Relaxed structures: Pm-3m YPt3(111) on P63/mmc MoSe2(0001)

1 cell of YPt3(111) on 3 of MoSe2(0001), with [1-10] along [1-100]; the film is strained by −0.8% and −0.8% in the plane and +0.8% along its normal. The learned potential PET-MAD placed the film on the substrate, for up to three pairs of terminations. DFT then relaxed up to 6 Å on each side of the interface, with the rest of the substrate held and the rest of the film rigid, and the same atoms of each slab alone.

The interface (12 Mo, 15 Pt, 24 Se and 5 Y atoms), relaxed in r2SCAN+rVV10:
56
Lattice="0 5.733 0 -4.9649 -2.8665 0 0 0 50.4" pbc="T T F"
Se -4.96 0.955 7.649
Se -1.65 0.955 7.649
Se -3.305 3.822 7.649
Mo -4.962 -0.956 9.303
Mo -3.307 1.91 9.303
Mo -1.652 4.777 9.303
Se -4.963 0.954 10.952
Se -1.653 0.954 10.952
Se -3.308 3.821 10.952
Se -1.655 -0.956 14.237
Se -3.31 1.911 14.237
Se 0 1.911 14.237
Mo -3.31 -1.911 15.896
Mo -1.655 0.955 15.896
Mo 0 3.822 15.896
Se -1.655 -0.956 17.555
Se -3.31 1.911 17.555
Se 0 1.911 17.555
Se -3.31 -1.911 20.8
Se -1.655 0.955 20.8
Se 0 3.822 20.8
Mo -1.655 -0.956 22.459
Mo -3.31 1.911 22.459
Mo 0 1.911 22.459
Se -3.31 -1.911 24.118
Se -1.655 0.955 24.118
Se 0 3.822 24.118
Se -4.945 -0.977 27.331
Se -3.308 1.929 27.329
Se -1.68 4.761 27.332
Mo -4.964 0.95 28.96
Mo -1.656 0.95 28.967
Mo -3.312 3.814 29.032
Se -3.308 1.814 30.662
Se -0.079 1.948 30.659
Se -1.579 4.819 30.658
Y -3.301 3.824 33.024
Pt -3.335 0.983 33.129
Pt -0.785 2.394 33.128
Pt -0.828 5.219 33.131
Pt -4.112 -0.483 35.445
Pt -4.146 2.406 35.443
Pt -1.662 3.793 35.444
Y -1.654 0.948 35.473
Pt -2.484 -0.484 37.822
Pt -0.002 0.95 37.822
Pt -2.484 2.383 37.822
Y -0.002 3.816 37.822
Pt -0.839 -0.465 40.187
Pt -3.292 0.952 40.187
Pt -0.84 2.366 40.187
Y -3.311 3.818 40.175
Pt -4.134 -0.493 42.504
Pt -4.133 2.398 42.503
Pt -1.669 3.817 42.504
Y -1.66 0.951 42.761

The strained slab of Pm-3m YPt3(111) alone (15 Pt and 5 Y atoms), relaxed in r2SCAN+rVV10:
20
Lattice="0 5.733 0 -4.9649 -2.8665 0 0 0 23.04" pbc="T T F"
Y -3.299 -1.901 6.619
Pt -0.822 -0.457 6.852
Pt -3.287 0.967 6.852
Pt -0.824 2.385 6.851
Pt -4.12 -0.488 9.149
Pt -4.122 2.408 9.146
Pt -1.667 3.828 9.149
Y -1.648 0.961 9.16
Pt -4.962 -1.913 11.521
Pt -2.48 -0.479 11.521
Y -4.962 0.954 11.521
Pt -2.48 2.387 11.521
Pt -0.835 -0.46 13.887
Pt -3.288 0.956 13.887
Pt -0.836 2.371 13.887
Y -3.307 3.822 13.874
Pt -4.13 -0.489 16.203
Pt -4.129 2.402 16.202
Pt -1.665 3.822 16.204
Y -1.656 0.956 16.461
